Relaxed structures: amorphous Hf86Al14 oxynitride with 15% N

A learned potential made each cell by melting and quenching, and DFT then relaxed it at 0 K.

A cell of the glass, with its volume free (Al5Hf30N9O54), relaxed in r2SCAN+rVV10:
98
Lattice="10.481 0 0 0 10.481 0 0 0 10.481" pbc="T T T"
Al 5.129 1.994 0.381
O 2.589 5.232 0.43
O 9.773 0.274 0.586
O 6.166 5.862 0.572
Al 4.619 9.307 0.641
Hf 2.362 1.456 0.948
O 4.331 0.55 1.025
O 8.927 3.133 1.048
Hf 0.509 4.63 1.183
O 0.912 6.878 1.23
N 5.83 3.408 1.272
N 3.652 7.782 1.284
Hf 0.237 8.911 1.443
Hf 7.666 4.597 1.578
O 7.599 0.712 1.826
N 0.932 2.688 1.78
O 7.679 7.006 1.832
O 1.828 10.265 1.973
Hf 5.538 7.141 2.121
Hf 9.536 1.679 2.243
O 5.609 9.215 2.272
O 3.489 2.544 2.367
O 9.526 5.072 2.604
O 4.288 5.612 2.69
Hf 2.504 6.788 2.775
O 9.211 8.977 2.969
Hf 4.933 3.737 3.149
O 1.571 4.962 3.091
Hf 6.254 0.349 3.239
O 1.095 8.373 3.292
Al 8.021 7.685 3.408
O 6.827 4.57 3.49
Hf 1.947 2.837 3.746
O 0.407 1.199 3.801
O 8.702 2.544 3.945
O 6.332 7.343 3.974
Hf 2.494 9.879 3.979
O 5.909 2.133 4.196
N 3.468 7.966 4.239
Hf 10.256 5.282 4.468
O 4.536 10.374 4.491
O 7.061 9.746 4.633
O 3.728 3.467 4.798
N 8.954 6.974 4.78
O 2.584 1.235 4.869
Hf 10.218 8.601 4.909
O 0.682 3.553 5.113
Hf 7.285 3.565 5.227
Hf 5.261 8.521 5.218
O 1.054 6.635 5.263
Hf 9.971 1.916 5.525
O 9.495 10.408 5.537
O 1.588 9.256 5.738
Hf 4.393 1.618 5.804
O 8.953 4.557 5.883
O 6.612 5.291 6.199
Hf 2.618 7.446 6.205
O 4.495 6.699 6.337
O 8.059 1.919 6.363
O 5.69 3.072 6.606
Hf 7.787 10.119 6.641
Hf 8.142 6.484 6.729
O 6.624 8.339 6.767
O 5.942 0.584 6.943
O 9.166 8.377 6.938
O 3.917 9.007 6.982
Hf 4.92 4.958 7.341
O 0.425 2.189 7.403
O 3.084 4.233 7.427
O 3.2 1.319 7.471
O 9.679 6.072 8.069
O 1.716 7.592 8.066
O 0.326 10.011 8.07
Hf 6.861 2.162 8.173
Hf 2.366 10.058 8.257
Hf 2.122 2.863 8.444
Hf 5.34 8.006 8.446
N 8.262 0.274 8.581
O 7.107 6.753 8.596
Hf 10.252 8.114 8.626
O 8.628 3.045 8.737
O 5.75 3.882 8.938
Hf 10.062 1.243 9.025
N 4.291 6.318 9.039
Al 9.446 4.585 9.062
O 3.737 9.109 9.503
N 1.641 1.1 9.576
O 0.565 3.971 9.59
O 6.281 1.187 9.858
O 3.632 2.778 10.105
Hf 2.59 7.157 10.108
O 1.173 8.758 10.109
O 8.991 8.317 10.281
N 6.244 8.643 10.277
Hf 4.577 4.711 10.426
Al 7.59 7.021 10.357
O 8.77 5.482 10.459
Hf 7.671 10.161 10.456

A cell of the glass, with its volume free (Al5Hf29N9O52), relaxed in r2SCAN+rVV10:
95
Lattice="10.358 0 0 0 10.358 0 0 0 10.358" pbc="T T T"
N 3.179 1.596 0.231
Hf 6.952 8.621 0.175
Hf 9.785 3.402 0.277
O 0.22 5.231 0.402
N 4.972 8.152 0.39
Hf 6.821 4.936 0.516
O 5.762 0.343 0.681
O 8.273 10.169 0.737
O 5.953 2.987 0.798
O 4.983 5.609 0.929
O 2.561 6.574 1.087
O 0.03 7.699 1.347
N 0.446 0.373 1.409
O 8.348 2.333 1.356
O 2.704 9.605 1.476
O 0.869 2.968 1.618
Hf 1.718 4.873 1.833
O 3.378 3.591 1.918
O 7.422 7.968 2.027
Hf 2.248 1.458 2.14
Hf 4.296 7.154 2.229
O 7.702 5.291 2.291
Hf 5.741 1.631 2.499
Hf 9.105 0.896 2.6
Hf 1.017 8.964 2.557
Hf 9.126 6.784 2.685
O 10.296 5.107 2.907
O 4.052 0.916 3.234
O 5.052 8.858 3.154
O 2.713 7.956 3.348
N 7.181 0.643 3.542
O 9.351 9.38 3.474
O 2.276 5.251 3.748
N 5.808 3.239 3.767
Hf 6.995 8.876 3.823
O 1.847 10.357 3.878
Hf 3.871 3.899 4.014
N 4.896 5.929 3.951
O 0.317 7.501 4.041
Al 3.56 9.563 3.99
O 10.069 1.766 4.124
O 2.051 2.614 4.057
Hf 6.943 4.849 4.206
O 8.093 7.156 4.374
Hf 0.224 3.819 4.457
O 8.676 4.086 4.755
Hf 2.011 6.921 5.075
Al 1.241 1.219 5.213
Al 7.333 1.043 5.355
O 5.894 8.373 5.445
O 3.318 8.582 5.64
Hf 9.61 8.637 5.596
O 7.869 9.748 5.849
O 0.81 5.252 5.859
Hf 5 6.692 5.931
O 5.699 0.744 5.988
O 3.749 3.505 6.025
O 2.711 0.809 6.25
O 6.474 5.348 6.181
O 0.361 10.255 6.154
O 0.681 2.787 6.398
O 7.971 2.116 6.523
O 3.222 6.011 6.626
N 0.88 7.768 6.581
Hf 4.316 1.762 6.977
O 8.672 7.29 7.017
Al 10.162 6.243 7.071
Hf 2.088 9.33 7.244
Hf 6.073 9.384 7.227
Hf 2.197 4.432 7.433
O 9.01 4.849 7.453
Hf 9.359 2.892 7.551
N 5.665 7.429 7.893
Hf 7.318 5.957 7.954
O 4.29 10.17 8.066
O 3.038 2.718 8.289
O 0.919 5.767 8.35
O 5.547 2.176 8.719
O 1.376 0.245 8.841
O 7.125 9.923 8.85
O 5.739 4.961 9.006
O 0.662 3.051 9.068
N 2.747 8.127 9.063
O 9.061 1.506 9.159
O 10.12 8.369 9.244
Al 1.919 1.818 9.284
O 3.114 4.936 9.31
Hf 4.345 6.68 9.386
O 8.055 3.829 9.592
Hf 7.082 1.513 9.936
Hf 1.098 7.046 9.888
Hf 4.267 3.346 10.016
O 7.555 6.687 9.964
Hf 9.973 10.167 9.959
Hf 3.769 9.787 10.168

A cell of the glass, with its volume free (Al4Hf31N10O53), relaxed in r2SCAN+rVV10:
98
Lattice="10.7307 0 0 0 10.7307 0 0 0 10.7307" pbc="T T T"
N 8.644 3.157 0.014
O 3.058 2.659 0.216
Hf 2.159 4.57 0.348
O 3.331 8.978 0.442
O 4.55 0.58 0.621
Hf 5.562 5.676 0.716
N 2.051 6.678 0.725
Hf 8.33 1.217 0.769
Hf 0.74 1.795 0.81
Hf 0.117 7.292 0.76
Al 2.976 10.604 1.044
Hf 4.865 2.61 1.088
Hf 8.561 4.956 1.209
O 4.788 7.269 1.624
O 0.906 3.685 1.753
O 6.456 3.913 1.823
O 3.818 4.567 1.777
O 7.137 6.389 1.893
O 0.947 8.908 1.935
O 10.036 0.868 1.991
O 1.885 0.875 2.242
Hf 2.938 8.009 2.201
N 10.023 6.224 2.331
O 7.41 1.312 2.717
O 3.462 9.912 2.784
O 8.843 3.833 2.949
O 4.492 2.269 3.04
O 9.145 9.323 3.249
Hf 0.273 10.284 3.312
Hf 5.884 7.277 3.356
Hf 0.122 4.49 3.455
O 6.177 9.252 3.533
Hf 7.013 3.2 3.708
O 1.923 5.393 3.836
Hf 3.592 4.174 3.931
O 3.838 7.332 3.88
Hf 9.613 7.397 3.891
Hf 3.32 0.823 3.967
O 5.458 5.276 4.049
Hf 7.605 10.429 4.017
O 0.706 8.239 4.388
O 2.304 2.63 4.481
O 7.656 7.177 4.552
O 1.54 0.203 4.794
O 10.168 5.785 4.907
O 9.737 0.476 5.087
O 10.541 3.325 5.117
O 4.997 3.159 5.244
Hf 2.232 7.111 5.247
O 7.022 1.236 5.377
N 7.478 4.156 5.479
O 4.135 0.515 5.824
Hf 0.861 1.774 5.92
O 3.472 5.242 5.979
O 7.761 9.443 6.013
Hf 5.701 4.976 6.117
O 3.296 8.528 6.072
Hf 9.296 4.572 6.24
Al 7.642 7.685 6.248
Hf 5.473 1.813 6.673
Hf 8.564 0.516 6.798
O 1.303 6.593 6.855
O 8.883 6.626 6.935
O 6.158 6.905 6.955
O 2.095 2.892 7.19
O 9.891 2.006 7.304
Hf 3.344 9.854 7.417
Hf 1.942 4.917 7.536
O 1.547 0.495 7.626
O 5.607 3.664 7.68
O 10.645 4.638 7.831
O 6.995 1.284 8.074
O 8.294 4.226 8.175
O 9.378 10.019 8.158
O 4.329 1.222 8.4
Al 5.912 7.735 8.55
N 2.013 8.735 8.63
N 4.949 9.261 8.587
Hf 8.771 6.099 8.912
Hf 2.495 1.904 9.028
O 7.649 7.871 8.98
Hf 9.931 3.053 9.109
Hf 0.59 10.064 9.107
O 2.713 5.486 9.243
Hf 6.769 3.475 9.383
Al 8.548 9.283 9.572
Hf 5.733 0.119 9.739
O 5.055 6.756 9.712
N 1.046 3.222 9.829
Hf 3.138 7.568 9.79
O 10.023 1.09 10.095
O 7.269 5.388 10.197
O 10.091 8.734 10.245
N 1.833 0.422 10.348
O 5.072 4.053 10.283
N 9.983 5.744 10.436
O 6.424 1.93 10.638
N 7.496 10.298 10.575

A cell of the glass, with its volume free (Al6Hf31N10O56), relaxed in r2SCAN+rVV10:
103
Lattice="10.6836 0 0 0 10.6836 0 0 0 10.6836" pbc="T T T"
O 9.838 5.108 0.212
Hf 7.122 7.155 0.151
O 0.596 7.878 0.375
O 7.913 3.041 0.451
O 3.188 0.131 0.654
Hf 0.868 4.13 0.82
Hf 9.803 9.217 0.776
Hf 1.543 1.216 0.949
O 6.043 0.529 1.125
O 3.857 5.089 1.167
Hf 4.081 3.245 1.648
O 7.014 5.863 1.638
O 8.02 8.414 1.719
O 9.063 0.224 1.831
O 2.626 8.765 1.898
Hf 3.092 6.721 2.005
O 1.362 5.666 2.114
O 10.032 3.131 2.232
O 5.687 8.728 2.245
O 1.956 3.04 2.284
Hf 4.243 10.153 2.337
O 5.94 3.273 2.381
Hf 7.971 3.988 2.369
Hf 7.231 10.261 2.388
O 10.489 8.827 2.766
O 1.091 0.672 2.873
O 3.898 1.448 2.899
Hf 6.674 7.195 3.248
Hf 9.591 1.542 3.283
O 4.642 6.511 3.387
O 9.422 5.157 3.484
N 7.791 2.294 3.684
O 5.806 0.117 3.804
O 4.014 3.737 3.896
Hf 1.528 9.225 3.943
Hf 0.74 5.4 4.031
Hf 2.261 2.053 4.126
O 6.863 5.225 4.087
O 3.576 9.406 4.08
Al 9.409 8.65 4.173
O 8.177 9.922 4.236
Hf 5.68 2.151 4.251
Al 5.103 5.04 4.443
N 1.943 7.13 4.393
O 8.362 7.289 4.407
Al 8.503 5.539 5.031
O 5.906 8.139 4.953
O 10.065 1.452 5.239
N 1.486 3.755 5.21
O 1.71 0.376 5.261
Hf 3.954 7.772 5.441
N 10.649 9.045 5.421
O 3.755 1.844 5.554
O 10.365 6.06 5.716
Hf 6.643 9.915 5.689
O 9.021 3.956 5.845
O 4.117 5.726 5.757
O 6.686 1.253 5.935
O 5.585 3.732 5.879
Al 10.638 0.043 6.191
O 2.482 8.853 6.347
Hf 3.394 3.864 6.388
Hf 8.432 2.123 6.53
O 7.433 5.856 6.549
Hf 0.93 7.583 6.57
O 4.783 9.979 6.556
Hf 2.98 0.282 6.917
Hf 0.095 4.249 6.852
N 9.077 0.295 7.331
O 1.845 5.454 7.306
N 7.154 8.826 7.491
O 1.022 0.138 7.662
Hf 6.255 4.548 7.707
O 4.367 7.419 7.708
O 2.977 2.189 7.871
Hf 8.186 7.11 7.863
O 10.066 7.768 7.857
N 10.144 2.708 8.007
O 9.617 5.323 8.327
N 7.369 3.009 8.406
N 4.256 4.46 8.359
Al 7.889 10.213 8.45
Hf 5.175 9.127 8.481
O 1.685 7.69 8.683
O 3.372 9.977 8.828
O 6.315 0.273 8.882
Hf 3.162 6.203 8.874
Hf 10.396 0.845 8.986
O 6.996 5.954 9.16
Al 3.606 2.99 9.289
Hf 9.089 3.699 9.52
Hf 0.048 6.648 9.596
O 1.561 5.276 9.95
O 8.865 7.699 10.018
O 8.749 10.523 9.96
O 5.852 8.449 10.202
Hf 6.618 1.708 10.27
O 4.934 2.655 10.424
Hf 2.279 9.073 10.393
O 0.002 2.406 10.496
O 3.379 7.294 10.641
N 0.657 10.417 10.572
O 2.511 2.861 10.678

A cell of the glass, with its volume free (Al5Hf30N9O54), relaxed in r2SCAN+rVV10:
98
Lattice="10.62 0 0 0 10.62 0 0 0 10.62" pbc="T T T"
O 3.174 4.301 0.078
O 9.137 6.229 0.138
O 6.948 8.372 0.068
O 5.597 3.183 0.177
O 5.392 5.663 0.247
Hf 5.637 9.926 0.333
Hf 0.648 0.132 0.735
O 9.749 9.157 0.655
Hf 1.528 3.549 0.922
O 7.61 0.091 1.005
Hf 7.09 2.118 1.079
Hf 10.472 7.379 1.195
Al 9.212 4.809 1.318
O 4.488 8.354 1.296
O 5.296 0.841 1.508
Hf 6.268 6.977 1.451
O 1.87 7.602 1.627
Hf 4.563 4.275 1.749
N 2.423 10.277 1.795
O 8.676 3.204 1.885
O 9.949 0.783 2.015
O 10.569 5.546 2.325
O 7.936 5.903 2.271
Al 3.781 0.795 2.387
O 3.448 2.521 2.445
O 6.023 3.145 2.7
O 2.541 4.764 2.741
Hf 8.538 9.981 2.752
O 0.959 2.862 2.888
N 5.249 5.797 2.873
N 6.901 8.503 2.856
N 9.701 8.24 3.028
Hf 2.899 8.654 3.069
O 7.788 1.258 3.501
Hf 9.828 2.117 3.502
Al 1.223 5.659 3.525
Al 2.541 3.189 3.858
Hf 8.142 7.111 3.871
O 4.399 10.47 3.857
O 1.609 7.257 4.135
O 4.38 7.892 4.176
O 9.993 0.123 4.39
Hf 6.889 2.815 4.401
O 8.637 3.745 4.584
Hf 5.89 9.177 4.564
O 1.995 9.688 4.63
Hf 0.184 8.674 4.711
Hf 4.862 6.006 4.785
O 7.88 9.404 4.995
O 3.081 1.939 5.096
O 3.481 4.35 5.128
O 0.882 4.851 5.119
O 0.008 2.337 5.386
O 9.454 7.125 5.446
O 6.052 4.371 5.687
N 6.619 7.022 5.651
Hf 3.319 10.615 5.827
O 6.1 1.744 5.921
Hf 9.878 4.044 6.207
O 3.649 6.67 6.421
O 4.879 9.428 6.364
Hf 9.98 0.679 6.469
Hf 4.444 2.944 6.476
N 10.417 9.325 6.583
Hf 2.205 5.32 6.693
Al 6.938 5.525 6.813
Hf 8.378 8.432 6.804
O 8.978 2.443 7.353
O 8.589 5.25 7.387
O 2.363 9.742 7.41
O 3.771 1.307 7.477
O 0.962 6.66 7.459
O 8.303 10.555 7.498
Hf 5.032 7.748 7.635
O 0.783 1.272 7.81
O 3.388 4.148 7.821
O 0.456 4.21 7.849
O 5.757 3.098 8.128
O 5.774 5.823 8.089
O 6.816 8.48 8.093
Hf 7.175 1.662 8.158
Hf 0.757 8.505 8.151
N 9.41 8.003 8.638
Hf 2.494 0.63 8.842
Hf 10.169 5.86 9.01
O 3.747 7.413 9.108
Hf 10.217 2.419 9.249
O 6.541 0.246 9.378
Hf 4.821 4.46 9.36
Hf 8.377 9.541 9.671
O 9.75 0.504 9.757
O 8.068 2.492 9.811
O 1.435 9.616 9.781
O 3.926 10.074 9.857
O 0.962 7.073 9.981
N 1.454 1.816 10.395
N 10.477 4.127 10.499
Hf 2.877 8.34 10.59

A cell of the glass, with its volume free (Al4Hf31N10O53), relaxed in r2SCAN+rVV10:
98
Lattice="10.6972 0 0 0 10.6972 0 0 0 10.6972" pbc="T T T"
Hf 1.713 3.254 0.138
Hf 3.035 6.775 0.44
O 9.983 9.912 0.398
Hf 5.348 2.262 0.777
Hf 6.925 5.738 0.779
Hf 3.55 10.079 0.944
Al 0.239 0.5 1.133
Hf 8.134 0.203 1.156
O 3.544 3.174 1.397
O 1.306 6.215 1.526
O 8.841 6.084 1.576
O 2.468 8.441 1.597
O 1.902 0.429 1.664
O 6.012 4.051 1.746
Hf 10.475 4.88 1.838
O 6.782 1.441 1.993
N 0.835 3.069 2.135
O 3.862 5.961 2.143
O 4.279 0.903 2.222
N 9.665 0.738 2.47
O 6.779 6.883 2.543
Al 4.397 4.376 2.644
O 4.793 9.1 2.601
O 7.459 9.767 2.687
O 8.975 3.644 2.76
Hf 2.422 1.947 3.026
Hf 1.295 7.651 3.107
O 10.094 8.41 3.08
Hf 4.976 7.181 3.311
Al 10.129 2.316 3.421
Hf 5.826 0.069 3.462
Hf 8.698 6.768 3.556
O 10.624 6.011 3.653
O 3.233 3.709 3.921
Hf 7.378 3.45 4.032
O 5.451 5.028 4.006
Hf 9.185 9.948 3.958
O 0.84 1.507 4.234
O 5.811 2.043 4.152
O 1.888 9.413 4.442
N 2.755 6.98 4.457
O 7.921 5.316 4.847
O 3.14 1.206 4.871
O 8.255 8.193 4.895
N 8.875 2.415 5.076
O 7.566 10.603 5.133
Al 1.409 0.207 5.326
N 5.353 7.498 5.304
O 5.134 9.979 5.272
Hf 4.406 2.666 5.426
O 0.746 3.991 5.355
Hf 2.252 5.21 5.393
Hf 3.499 8.687 5.536
O 10.276 10.463 5.599
O 6.329 3.571 5.999
Hf 5.994 5.628 5.951
O 3.975 4.595 6.179
Hf 6.784 8.888 6.152
Hf 9.824 3.682 6.441
Hf 8.748 0.804 6.625
O 2.105 10.57 7.016
O 7.17 6.922 7.18
O 4.41 2.454 7.389
O 10.112 5.551 7.437
O 3.386 7.97 7.365
O 2.046 5.324 7.478
N 6.98 1.194 7.631
N 10.165 2.042 7.728
O 8.336 9.641 7.74
N 8.244 3.877 7.897
Hf 6.375 3.017 7.997
O 5.353 5.399 8.036
O 5.735 9.093 8.011
Hf 3.546 4.099 8.324
Hf 8.322 5.849 8.509
Hf 1.159 1.072 8.551
O 0.35 9.695 8.631
Hf 2.323 9.04 8.686
Hf 5.401 7.255 8.918
N 2.264 2.663 8.959
Hf 0.731 5.772 8.993
Hf 6.503 10.59 9.059
O 9.777 7.036 9.386
Hf 9.386 8.97 9.417
Hf 9.231 2.954 9.595
O 1.646 7.428 9.642
O 5.227 3.233 9.703
O 7.183 7.048 9.815
O 2.503 10.619 9.889
O 2.614 5.027 10.049
O 3.959 8.448 10.069
O 7.944 4.551 10.239
O 7.871 1.618 10.282
O 0.221 1.633 10.408
N 10.671 4.363 10.359
O 7.622 9.578 10.355
O 5.165 0.392 10.517
O 5.012 6.238 10.644
